Relaxed crystal structures

Gd16Bi15GaO48 (R3), relaxed in r2SCAN:
{"group": "R3", "cell": {"a": 12.111, "c": 29.463}, "sites": [["Gd", "3a", 0, 0, 0], ["Gd", "3a", 0, 0, 0.1348], ["Gd", "3a", 0, 0, 0.4945], ["Gd", "3a", 0, 0, 0.6353], ["Gd", "9b", 0.0018, 0.5044, 0.632], ["Gd", "9b", 0.0096, 0.5032, 0.9994], ["Gd", "9b", 0.1658, 0.3349, 0.83], ["Gd", "9b", 0.1658, 0.8318, 0.4688], ["Bi", "3a", 0, 0, 0.246], ["Bi", "3a", 0, 0, 0.7448], ["Bi", "3a", 0, 0, 0.8884], ["Bi", "9b", 0.0028, 0.5015, 0.246], ["Bi", "9b", 0.1645, 0.3344, 0.7201], ["Bi", "9b", 0.1664, 0.8321, 0.2216], ["Bi", "9b", 0.172, 0.8184, 0.0759], ["Ga", "3a", 0, 0, 0.3906], ["O", "9b", 0.0123, 0.8733, 0.9405], ["O", "9b", 0.0171, 0.3116, 0.7708], ["O", "9b", 0.0211, 0.3766, 0.941], ["O", "9b", 0.0242, 0.8132, 0.7728], ["O", "9b", 0.0257, 0.8157, 0.2716], ["O", "9b", 0.0266, 0.8818, 0.4351], ["O", "9b", 0.0384, 0.6906, 0.0248], ["O", "9b", 0.041, 0.6852, 0.5287], ["O", "9b", 0.0426, 0.2018, 0.024], ["O", "9b", 0.0471, 0.1877, 0.5268], ["O", "9b", 0.1438, 0.0187, 0.194], ["O", "9b", 0.1448, 0.4563, 0.528], ["O", "9b", 0.1475, 0.0258, 0.6939], ["O", "9b", 0.1659, 0.0261, 0.3592], ["O", "9b", 0.1843, 0.7105, 0.2739], ["O", "9b", 0.1882, 0.7098, 0.7706]]}

Gd15Bi16InO48 (R3), relaxed in r2SCAN:
{"group": "R3", "cell": {"a": 12.176, "c": 29.472}, "sites": [["Gd", "3a", 0, 0, 0], ["Gd", "3a", 0, 0, 0.1368], ["Gd", "3a", 0, 0, 0.5021], ["Gd", "9b", 0.0001, 0.5002, 0.1368], ["Gd", "9b", 0.0009, 0.4999, 0.5001], ["Gd", "9b", 0.1665, 0.3337, 0.9704], ["Gd", "9b", 0.1678, 0.8305, 0.3334], ["Bi", "3a", 0, 0, 0.2467], ["Bi", "3a", 0, 0, 0.3912], ["Bi", "3a", 0, 0, 0.745], ["Bi", "3a", 0, 0, 0.8901], ["Bi", "9b", 0.0022, 0.501, 0.2473], ["Bi", "9b", 0.1656, 0.3348, 0.723], ["Bi", "9b", 0.166, 0.8318, 0.0805], ["Bi", "9b", 0.167, 0.8309, 0.2233], ["In", "3a", 0, 0, 0.6376], ["O", "9b", 0.0177, 0.142, 0.4422], ["O", "9b", 0.0184, 0.6428, 0.9414], ["O", "9b", 0.0206, 0.1441, 0.9413], ["O", "9b", 0.0221, 0.2099, 0.7736], ["O", "9b", 0.0218, 0.6432, 0.4405], ["O", "9b", 0.0262, 0.2161, 0.2749], ["O", "9b", 0.0423, 0.8506, 0.5287], ["O", "9b", 0.0426, 0.3521, 0.5289], ["O", "9b", 0.0445, 0.3559, 0.0297], ["O", "9b", 0.0453, 0.8551, 0.0292], ["O", "9b", 0.1369, 0.1264, 0.6933], ["O", "9b", 0.1437, 0.1241, 0.1966], ["O", "9b", 0.1446, 0.6879, 0.0294], ["O", "9b", 0.1466, 0.6898, 0.5292], ["O", "9b", 0.1798, 0.0393, 0.6076], ["O", "9b", 0.1866, 0.4772, 0.7752]]}

Gd16Bi15PO48 (R3), relaxed in r2SCAN:
{"group": "R3", "cell": {"a": 12.203, "c": 29.749}, "sites": [["Gd", "3a", 0, 0, 0], ["Gd", "3a", 0, 0, 0.1275], ["Gd", "3a", 0, 0, 0.4889], ["Gd", "3a", 0, 0, 0.6254], ["Gd", "9b", 0.0011, 0.5005, 0.4886], ["Gd", "9b", 0.1636, 0.3345, 0.9598], ["Gd", "9b", 0.1648, 0.8307, 0.3235], ["Gd", "9b", 0.1666, 0.3347, 0.4595], ["Bi", "3a", 0, 0, 0.2353], ["Bi", "3a", 0, 0, 0.3797], ["Bi", "3a", 0, 0, 0.7356], ["Bi", "9b", 0.0026, 0.5008, 0.3791], ["Bi", "9b", 0.1622, 0.3352, 0.5673], ["Bi", "9b", 0.1635, 0.8281, 0.2144], ["Bi", "9b", 0.1668, 0.8325, 0.0692], ["P", "3a", 0, 0, 0.9037], ["O", "9b", 0.016, 0.3772, 0.9318], ["O", "9b", 0.0208, 0.3772, 0.4284], ["O", "9b", 0.021, 0.8113, 0.2641], ["O", "9b", 0.022, 0.8108, 0.7628], ["O", "9b", 0.0242, 0.8792, 0.4301], ["O", "9b", 0.0381, 0.9072, 0.9319], ["O", "9b", 0.043, 0.1929, 0.019], ["O", "9b", 0.0443, 0.6895, 0.5184], ["O", "9b", 0.0455, 0.1841, 0.5213], ["O", "9b", 0.0457, 0.6936, 0.0177], ["O", "9b", 0.1261, 0.4369, 0.5163], ["O", "9b", 0.1429, 0.0205, 0.685], ["O", "9b", 0.1443, 0.0213, 0.1852], ["O", "9b", 0.1473, 0.4569, 0.0174], ["O", "9b", 0.1821, 0.7064, 0.2654], ["O", "9b", 0.1864, 0.1439, 0.0951]]}

Gd15AcBi16O48 (R3), relaxed in r2SCAN:
{"group": "R3", "cell": {"a": 12.258, "c": 29.505}, "sites": [["Gd", "3a", 0, 0, 0], ["Gd", "3a", 0, 0, 0.1364], ["Gd", "3a", 0, 0, 0.4982], ["Gd", "9b", 0.0046, 0.4995, 0.0012], ["Gd", "9b", 0.1644, 0.8301, 0.969], ["Gd", "9b", 0.1662, 0.8327, 0.8322], ["Gd", "9b", 0.1669, 0.3344, 0.4704], ["Bi", "3a", 0, 0, 0.2468], ["Bi", "3a", 0, 0, 0.3895], ["Bi", "3a", 0, 0, 0.7432], ["Bi", "3a", 0, 0, 0.8898], ["Bi", "9b", 0.0004, 0.5004, 0.3893], ["Bi", "9b", 0.0016, 0.5013, 0.7457], ["Bi", "9b", 0.0061, 0.5014, 0.8905], ["Bi", "9b", 0.1669, 0.3377, 0.5802], ["Ac", "3a", 0, 0, 0.6266], ["O", "9b", 0.019, 0.2004, 0.2738], ["O", "9b", 0.0197, 0.6383, 0.9416], ["O", "9b", 0.0217, 0.2118, 0.7736], ["O", "9b", 0.0217, 0.6441, 0.4401], ["O", "9b", 0.0242, 0.1454, 0.4403], ["O", "9b", 0.025, 0.1438, 0.9406], ["O", "9b", 0.0409, 0.8506, 0.0284], ["O", "9b", 0.0448, 0.35, 0.028], ["O", "9b", 0.0455, 0.8613, 0.5327], ["O", "9b", 0.0468, 0.3584, 0.5293], ["O", "9b", 0.144, 0.1237, 0.1944], ["O", "9b", 0.1442, 0.6892, 0.528], ["O", "9b", 0.1471, 0.1228, 0.6944], ["O", "9b", 0.149, 0.6918, 0.0286], ["O", "9b", 0.1617, 0.4568, 0.2752], ["O", "9b", 0.1879, 0.4772, 0.7729]]}

Gd16Bi15SbO48 (R3), relaxed in r2SCAN:
{"group": "R3", "cell": {"a": 12.215, "c": 29.525}, "sites": [["Gd", "3a", 0, 0, 0], ["Gd", "3a", 0, 0, 0.135], ["Gd", "3a", 0, 0, 0.4978], ["Gd", "3a", 0, 0, 0.6347], ["Gd", "9b", 0.001, 0.5004, 0.4982], ["Gd", "9b", 0.1661, 0.3336, 0.9675], ["Gd", "9b", 0.1666, 0.3338, 0.4682], ["Gd", "9b", 0.1668, 0.833, 0.3318], ["Bi", "3a", 0, 0, 0.2446], ["Bi", "3a", 0, 0, 0.388], ["Bi", "3a", 0, 0, 0.7449], ["Bi", "9b", 0.0008, 0.5001, 0.3882], ["Bi", "9b", 0.0015, 0.4989, 0.2443], ["Bi", "9b", 0.1658, 0.8324, 0.0776], ["Bi", "9b", 0.1656, 0.832, 0.2218], ["Sb", "3a", 0, 0, 0.8934], ["O", "9b", 0.0189, 0.3767, 0.9396], ["O", "9b", 0.0204, 0.3769, 0.4386], ["O", "9b", 0.0213, 0.8773, 0.4387], ["O", "9b", 0.0229, 0.8122, 0.7721], ["O", "9b", 0.0232, 0.8128, 0.2725], ["O", "9b", 0.0252, 0.8851, 0.9375], ["O", "9b", 0.0429, 0.6901, 0.5272], ["O", "9b", 0.0433, 0.6907, 0.0265], ["O", "9b", 0.0442, 0.1875, 0.5279], ["O", "9b", 0.0446, 0.1902, 0.0265], ["O", "9b", 0.139, 0.4484, 0.5271], ["O", "9b", 0.143, 0.0197, 0.6939], ["O", "9b", 0.1438, 0.0211, 0.194], ["O", "9b", 0.1472, 0.4562, 0.0264], ["O", "9b", 0.1875, 0.7102, 0.7721], ["O", "9b", 0.1869, 0.7106, 0.2729]]}

Gd15LuBi16O48 (R3), relaxed in r2SCAN:
{"group": "R3", "cell": {"a": 12.185, "c": 29.519}, "sites": [["Gd", "3a", 0, 0, 0], ["Gd", "3a", 0, 0, 0.1365], ["Gd", "3a", 0, 0, 0.5009], ["Gd", "9b", 0.0003, 0.5, 0.1365], ["Gd", "9b", 0.0002, 0.5, 0.5001], ["Gd", "9b", 0.1659, 0.3334, 0.9701], ["Gd", "9b", 0.167, 0.8308, 0.3332], ["Lu", "3a", 0, 0, 0.6381], ["Bi", "3a", 0, 0, 0.2463], ["Bi", "3a", 0, 0, 0.3904], ["Bi", "3a", 0, 0, 0.7461], ["Bi", "3a", 0, 0, 0.8901], ["Bi", "9b", 0.0011, 0.501, 0.2466], ["Bi", "9b", 0.1662, 0.3338, 0.7233], ["Bi", "9b", 0.1667, 0.8327, 0.08], ["Bi", "9b", 0.1678, 0.8318, 0.2235], ["O", "9b", 0.0187, 0.1426, 0.4414], ["O", "9b", 0.0192, 0.1434, 0.9411], ["O", "9b", 0.0194, 0.6442, 0.941], ["O", "9b", 0.0211, 0.6436, 0.4408], ["O", "9b", 0.023, 0.2096, 0.7739], ["O", "9b", 0.0253, 0.214, 0.2746], ["O", "9b", 0.0427, 0.3526, 0.5287], ["O", "9b", 0.0434, 0.355, 0.0293], ["O", "9b", 0.0431, 0.8519, 0.5283], ["O", "9b", 0.0448, 0.8547, 0.029], ["O", "9b", 0.1394, 0.1244, 0.6943], ["O", "9b", 0.1434, 0.1236, 0.196], ["O", "9b", 0.1456, 0.6891, 0.029], ["O", "9b", 0.1468, 0.6902, 0.5292], ["O", "9b", 0.1824, 0.0436, 0.6076], ["O", "9b", 0.1867, 0.4767, 0.7747]]}

Gd16Bi15AlO48 (R3), relaxed in r2SCAN:
{"group": "R3", "cell": {"a": 12.097, "c": 29.431}, "sites": [["Gd", "3a", 0, 0, 0], ["Gd", "3a", 0, 0, 0.1346], ["Gd", "3a", 0, 0, 0.4944], ["Gd", "3a", 0, 0, 0.6352], ["Gd", "9b", 0.0004, 0.5019, 0.135], ["Gd", "9b", 0.002, 0.5054, 0.6315], ["Gd", "9b", 0.0114, 0.5031, 0.9995], ["Gd", "9b", 0.1653, 0.335, 0.8294], ["Bi", "3a", 0, 0, 0.2461], ["Bi", "3a", 0, 0, 0.7446], ["Bi", "3a", 0, 0, 0.8879], ["Bi", "9b", 0.003, 0.5018, 0.2458], ["Bi", "9b", 0.1648, 0.3346, 0.7196], ["Bi", "9b", 0.1662, 0.8323, 0.2214], ["Bi", "9b", 0.1741, 0.8171, 0.0753], ["Al", "3a", 0, 0, 0.3917], ["O", "9b", 0.0115, 0.8731, 0.9404], ["O", "9b", 0.0155, 0.3109, 0.77], ["O", "9b", 0.0213, 0.3763, 0.941], ["O", "9b", 0.0242, 0.8128, 0.7724], ["O", "9b", 0.0265, 0.8166, 0.2714], ["O", "9b", 0.0287, 0.8867, 0.4337], ["O", "9b", 0.0383, 0.6901, 0.0244], ["O", "9b", 0.0402, 0.6843, 0.5286], ["O", "9b", 0.0435, 0.2034, 0.0236], ["O", "9b", 0.0479, 0.1878, 0.5264], ["O", "9b", 0.1441, 0.019, 0.194], ["O", "9b", 0.1453, 0.4562, 0.5275], ["O", "9b", 0.1478, 0.0263, 0.6937], ["O", "9b", 0.1601, 0.0262, 0.3595], ["O", "9b", 0.1841, 0.7107, 0.2737], ["O", "9b", 0.1882, 0.1437, 0.1035]]}

LaGd15Bi16O48 (R3), relaxed in r2SCAN:
{"group": "R3", "cell": {"a": 12.236, "c": 29.534}, "sites": [["La", "3a", 0, 0, 0], ["Gd", "3a", 0, 0, 0.1326], ["Gd", "3a", 0, 0, 0.4951], ["Gd", "3a", 0, 0, 0.6315], ["Gd", "9b", 0.0001, 0.5002, 0.132], ["Gd", "9b", 0.0004, 0.5016, 0.9955], ["Gd", "9b", 0.0005, 0.5002, 0.4948], ["Gd", "9b", 0.1666, 0.3362, 0.9643], ["Bi", "3a", 0, 0, 0.2417], ["Bi", "3a", 0, 0, 0.3849], ["Bi", "3a", 0, 0, 0.7416], ["Bi", "3a", 0, 0, 0.8866], ["Bi", "9b", 0.0022, 0.5002, 0.3851], ["Bi", "9b", 0.1671, 0.8328, 0.2189], ["Bi", "9b", 0.1665, 0.8328, 0.575], ["Bi", "9b", 0.1678, 0.337, 0.0746], ["O", "9b", 0.0182, 0.3774, 0.9365], ["O", "9b", 0.0204, 0.8768, 0.4366], ["O", "9b", 0.0224, 0.3784, 0.4357], ["O", "9b", 0.0229, 0.8121, 0.7698], ["O", "9b", 0.0244, 0.8145, 0.2695], ["O", "9b", 0.0236, 0.8772, 0.9361], ["O", "9b", 0.0413, 0.201, 0.0235], ["O", "9b", 0.0437, 0.1898, 0.5246], ["O", "9b", 0.0436, 0.6898, 0.5241], ["O", "9b", 0.046, 0.6924, 0.0237], ["O", "9b", 0.1445, 0.0224, 0.191], ["O", "9b", 0.1436, 0.0226, 0.6908], ["O", "9b", 0.145, 0.4556, 0.524], ["O", "9b", 0.1494, 0.4619, 0.0242], ["O", "9b", 0.1853, 0.7086, 0.2695], ["O", "9b", 0.1872, 0.1427, 0.1009]]}

Gd15Bi16ScO48 (R3), relaxed in r2SCAN:
{"group": "R3", "cell": {"a": 12.162, "c": 29.466}, "sites": [["Gd", "3a", 0, 0, 0], ["Gd", "3a", 0, 0, 0.1368], ["Gd", "3a", 0, 0, 0.5019], ["Gd", "9b", 0.0005, 0.4996, 0.1366], ["Gd", "9b", 0.0004, 0.5004, 0.5002], ["Gd", "9b", 0.1652, 0.3337, 0.9705], ["Gd", "9b", 0.1678, 0.8277, 0.3333], ["Bi", "3a", 0, 0, 0.2466], ["Bi", "3a", 0, 0, 0.3907], ["Bi", "3a", 0, 0, 0.745], ["Bi", "3a", 0, 0, 0.8901], ["Bi", "9b", 0.0023, 0.5018, 0.2472], ["Bi", "9b", 0.1655, 0.3347, 0.723], ["Bi", "9b", 0.1664, 0.8318, 0.0805], ["Bi", "9b", 0.1684, 0.8303, 0.2237], ["Sc", "3a", 0, 0, 0.6387], ["O", "9b", 0.0172, 0.1418, 0.4419], ["O", "9b", 0.018, 0.6448, 0.9413], ["O", "9b", 0.0187, 0.1435, 0.9412], ["O", "9b", 0.0224, 0.6441, 0.4405], ["O", "9b", 0.0226, 0.2094, 0.7735], ["O", "9b", 0.0275, 0.2176, 0.2751], ["O", "9b", 0.0416, 0.3519, 0.5288], ["O", "9b", 0.043, 0.3563, 0.0299], ["O", "9b", 0.0432, 0.851, 0.5282], ["O", "9b", 0.0466, 0.8563, 0.0292], ["O", "9b", 0.1344, 0.1265, 0.6926], ["O", "9b", 0.1434, 0.1249, 0.1967], ["O", "9b", 0.1445, 0.6883, 0.0293], ["O", "9b", 0.1469, 0.6905, 0.5297], ["O", "9b", 0.1745, 0.0432, 0.6082], ["O", "9b", 0.1869, 0.4769, 0.7754]]}
